Relaxed structures: Al0.3125Ga0.6875As/Al0.125Ga0.875As on AlAs0.75P0.25(001)

Each layer is strained to the substrate's lattice, and an alloy is one quasirandom cell.

Bulk Al0.3125Ga0.6875As, strained in its (001) plane (5 Al, 16 As and 11 Ga atoms), relaxed in r2SCAN+rVV10:
32
Lattice="7.9408 0 0 0 7.9408 0 0 0 11.3801" pbc="T T T"
Al 3.973 0 0.715
Ga 3.971 3.972 0.711
Al 7.938 3.972 0.707
Al 7.939 7.94 0.711
As 1.985 0 2.134
As 5.957 0 2.136
As 1.983 3.97 2.134
As 5.958 3.969 2.135
Ga 1.987 1.986 3.563
Al 5.954 1.984 3.559
Ga 1.987 5.956 3.56
Ga 5.955 5.955 3.559
As 3.972 1.985 4.982
As 7.939 1.986 4.981
As -0.001 5.954 4.979
As 3.972 5.955 4.981
Ga 0.002 3.972 6.402
Ga 3.968 3.972 6.401
Ga 0.002 7.939 6.401
Ga 3.969 7.939 6.401
As 1.987 0.001 7.824
As 5.955 0 7.822
As 1.985 3.97 7.822
As 5.955 3.971 7.82
Al 1.984 1.987 9.244
Ga 5.955 1.986 9.244
Ga 1.986 5.954 9.24
Ga 5.956 5.954 9.243
As 0.001 1.985 10.669
As 3.968 1.983 10.669
As 0.002 5.956 10.667
As 3.969 5.958 10.667

A superlattice of the two layers (13 Al, 48 As and 35 Ga atoms), relaxed in r2SCAN:
96
Lattice="7.9408 0 0 0 7.9408 0 0 0 34.1243" pbc="T T T"
Al 0.001 -0.001 0.715
Al 3.969 0 0.72
Al 0 3.972 0.71
Ga 3.968 3.972 0.715
As 5.956 0.003 2.135
As 1.982 3.971 2.137
As 5.958 3.968 2.135
As 1.984 7.94 2.137
Ga 1.987 1.986 3.564
Al 5.954 1.985 3.56
Ga 1.987 5.955 3.561
Ga 5.955 5.955 3.558
As 3.973 1.985 4.983
As 7.938 1.987 4.981
As 3.972 5.956 4.981
As 7.94 5.955 4.98
Ga 0.002 -0.001 6.402
Ga 0.002 3.972 6.402
Ga 3.969 3.972 6.403
Ga 3.969 7.94 6.402
As 1.986 0.002 7.825
As 5.955 0 7.823
As 1.985 3.969 7.824
As 5.956 3.971 7.823
Al 1.985 1.987 9.246
Ga 5.955 1.986 9.246
Ga 1.986 5.955 9.241
Ga 5.955 5.955 9.245
As 0.002 1.985 10.67
As 3.968 1.982 10.669
As 0.001 5.957 10.669
As 3.969 5.959 10.669
Al 3.973 0 12.096
Al 7.939 -0.001 12.091
Ga 3.971 3.972 12.089
Al 7.938 3.972 12.086
As 1.985 0.001 13.511
As 5.957 0.001 13.515
As 1.983 3.97 13.509
As 5.957 3.968 13.512
Ga 1.987 1.987 14.939
Al 5.955 1.986 14.937
Ga 1.987 5.954 14.934
Ga 5.955 5.953 14.936
As 3.973 1.985 16.36
As 7.939 1.984 16.359
As 0.002 5.957 16.357
As 3.969 5.956 16.359
Al 0.001 -0.001 17.78
Ga 0.002 3.972 17.777
Ga 3.969 3.972 17.78
Ga 3.968 7.94 17.783
As 5.958 0.002 19.201
As 1.985 3.971 19.203
As 5.956 3.968 19.201
As 1.983 7.94 19.203
Ga 1.987 1.985 20.626
Al 5.954 1.984 20.623
Ga 1.987 5.955 20.624
Ga 5.954 5.955 20.62
As 3.973 1.986 22.045
As 7.939 1.985 22.043
As 0 5.956 22.043
As 3.971 5.955 22.045
Ga 0.002 0 23.465
Ga 3.969 0 23.466
Ga 0.002 3.97 23.465
Ga 3.969 3.971 23.466
As 5.956 0 24.886
As 1.986 3.971 24.886
As 5.955 3.97 24.885
As 1.985 7.94 24.887
Ga 1.985 1.986 26.306
Ga 5.956 1.986 26.306
Ga 1.985 5.954 26.306
Ga 5.956 5.954 26.306
As 0 1.982 27.729
As 3.971 1.985 27.728
As 0.001 5.958 27.728
As 3.97 5.956 27.727
Ga -0.001 3.971 29.146
Ga 3.971 3.972 29.148
Ga 3.97 7.94 29.15
Al 7.939 7.939 29.15
As 1.984 0 30.571
As 5.956 0.002 30.572
As 1.985 3.97 30.569
As 5.956 3.968 30.57
Ga 1.988 1.986 31.994
Al 5.954 1.986 31.994
Ga 1.987 5.954 31.991
Ga 5.954 5.954 31.991
As 3.973 1.984 33.419
As 7.939 1.985 33.417
As 0.001 5.957 33.416
As 3.969 5.958 33.418
